Relaxed point defects in Sc4AuS2 (Cmcm)

Each is one defect in a periodic cell, named by the atoms that it adds and removes. Nearby atoms may have rearranged, and its site needn't be the most stable one. Unless it was free, the lattice is the bulk crystal's, which may come from another functional.

One Sc vacancy (Au10S20Sc39), relaxed in r2SCAN:
69
Lattice="-9.0742 -6.0129 0 18.1483 0 0 0 0 12.6533" pbc="T T T"
Sc 3.63 0 0
Sc 7.277 0 0
Sc 10.872 0 0
Sc 14.518 0 0
S -1.797 -1.609 0.742
S 1.797 -1.609 0.742
S 9.074 -1.664 0.761
S 5.453 -1.65 0.754
S 12.695 -1.65 0.754
Sc -3.614 -3.287 1.543
Sc 0 -3.273 1.537
Sc 3.614 -3.287 1.543
Sc 7.267 -3.321 1.528
Sc 10.882 -3.321 1.528
Au -5.443 -4.698 3.15
Au 5.443 -4.698 3.15
Sc 1.823 -0.793 3.144
Sc 16.325 -0.793 3.144
Au -1.817 -4.697 3.158
Au 1.817 -4.697 3.158
Sc 5.443 -0.792 3.165
Sc 9.074 -0.787 3.171
Sc 12.706 -0.792 3.165
Au 9.074 -4.665 3.335
Sc -3.626 -3.288 4.781
Sc 0 -3.295 4.77
Sc 3.626 -3.288 4.781
Sc 7.223 -3.283 4.8
Sc 10.926 -3.283 4.8
S 9.074 -1.655 5.58
S -1.812 -1.641 5.561
S 1.812 -1.641 5.561
S 5.436 -1.635 5.583
S 12.713 -1.635 5.583
Sc 0 0 6.327
Sc 3.621 0 6.327
Sc 7.27 0 6.327
Sc 10.878 0 6.327
Sc 14.527 0 6.327
S -3.639 -4.378 7.07
S 0 -4.358 7.073
S 3.639 -4.378 7.07
S 7.262 -4.372 7.092
S 10.887 -4.372 7.092
Sc -1.851 -2.73 7.853
Sc 1.851 -2.73 7.853
Sc 5.448 -2.725 7.872
Sc 9.074 -2.718 7.883
Sc 12.7 -2.725 7.872
Au 0 -1.348 9.318
Sc -7.251 -5.22 9.51
Sc -3.632 -5.221 9.489
Sc 0 -5.226 9.482
Sc 3.632 -5.221 9.489
Sc 7.251 -5.22 9.51
Au 3.631 -1.315 9.504
Au 7.258 -1.316 9.495
Au 10.891 -1.316 9.495
Au 14.517 -1.315 9.504
Sc -1.808 -2.692 11.125
Sc 1.808 -2.692 11.125
Sc 5.46 -2.726 11.11
Sc 9.074 -2.74 11.116
Sc 12.688 -2.726 11.11
S -3.621 -4.363 11.899
S 3.621 -4.363 11.899
S 7.277 -4.404 11.911
S 10.871 -4.404 11.911
S 0 -4.348 11.893

One S vacancy (Au10S19Sc40), relaxed in r2SCAN:
69
Lattice="-9.0742 -6.0129 0 18.1483 0 0 0 0 12.6533" pbc="T T T"
Sc 7.288 -0.043 0.059
Sc 10.86 -0.043 0.059
S -1.802 -1.638 0.752
S 1.802 -1.638 0.752
S 5.439 -1.647 0.755
S 12.71 -1.647 0.755
Sc -3.623 -3.283 1.535
Sc 0 -3.313 1.538
Sc 3.623 -3.283 1.535
Sc 7.277 -3.267 1.548
Sc 10.872 -3.267 1.548
Au -5.451 -4.683 3.149
Au 5.451 -4.683 3.149
Au 9.074 -4.65 3.132
Sc 9.074 -0.823 3.088
Au -1.804 -4.723 3.166
Au 1.804 -4.723 3.166
Sc 1.801 -0.77 3.161
Sc 5.437 -0.799 3.159
Sc 12.711 -0.799 3.159
Sc 16.347 -0.77 3.161
Sc -3.621 -3.297 4.776
Sc 0 -3.289 4.784
Sc 3.621 -3.297 4.776
Sc 7.26 -3.283 4.784
Sc 10.888 -3.283 4.784
S -1.812 -1.638 5.573
S 1.812 -1.638 5.573
S 5.436 -1.644 5.574
S 9.074 -1.638 5.554
S 12.712 -1.644 5.574
Sc -1.814 -6.008 6.294
Sc 1.814 -6.008 6.294
Sc 3.627 -0.001 6.347
Sc 14.521 -0.001 6.347
Sc 0 -0.004 6.367
S -3.623 -4.37 7.078
S 0 -4.378 7.08
S 3.623 -4.37 7.078
S 7.258 -4.36 7.081
S 10.891 -4.36 7.081
Sc -1.807 -2.721 7.873
Sc 1.807 -2.721 7.873
Sc 5.435 -2.718 7.874
Sc 9.074 -2.711 7.871
Sc 12.713 -2.718 7.874
Sc -7.258 -5.199 9.502
Sc -3.62 -5.23 9.492
Sc 0 -5.248 9.497
Sc 3.62 -5.23 9.492
Sc 7.258 -5.199 9.502
Au 0 -1.3 9.498
Au 3.619 -1.31 9.494
Au 7.253 -1.341 9.505
Au 10.895 -1.341 9.505
Au 14.529 -1.31 9.494
Sc -1.802 -2.733 11.116
Sc 1.802 -2.733 11.116
Sc 5.424 -2.736 11.128
Sc 12.725 -2.736 11.128
Sc 9.074 -2.659 11.161
S -3.597 -4.398 11.914
S 0 -4.411 11.91
S 3.597 -4.398 11.914
S 7.262 -4.345 11.911
S 10.886 -4.345 11.911
Sc 9.074 -6.007 12.609
Sc 3.628 -0.004 12.638
Sc 14.52 -0.004 12.638
